Relaxed crystal structures

Cs3GaSe3 (P21/c), relaxed in r2SCAN:
{"group": "P2_1/c", "cell": {"a": 8.652, "b": 13.827, "c": 11.397, "beta": 127.08}, "sites": [["Cs", "4e", 0.1191, 0.1312, 0.4807], ["Cs", "4e", 0.1489, 0.0749, 0.8869], ["Cs", "4e", 0.3694, 0.6962, 0.5945], ["Ga", "4e", 0.4315, 0.0553, 0.3404], ["Se", "4e", 0.153, 0.1585, 0.1925], ["Se", "4e", 0.3628, 0.6051, 0.8942], ["Se", "4e", 0.388, 0.55, 0.2558]]}

K3GaSe3 (P21/c), relaxed in r2SCAN:
{"group": "P2_1/c", "cell": {"a": 8.085, "b": 13.07, "c": 10.459, "beta": 127.38}, "sites": [["K", "4e", 0.1334, 0.116, 0.4736], ["K", "4e", 0.1729, 0.1009, 0.8975], ["K", "4e", 0.3534, 0.6886, 0.5732], ["Ga", "4e", 0.441, 0.0648, 0.3371], ["Se", "4e", 0.1663, 0.1881, 0.1937], ["Se", "4e", 0.3316, 0.6031, 0.8687], ["Se", "4e", 0.3666, 0.5518, 0.2658]]}
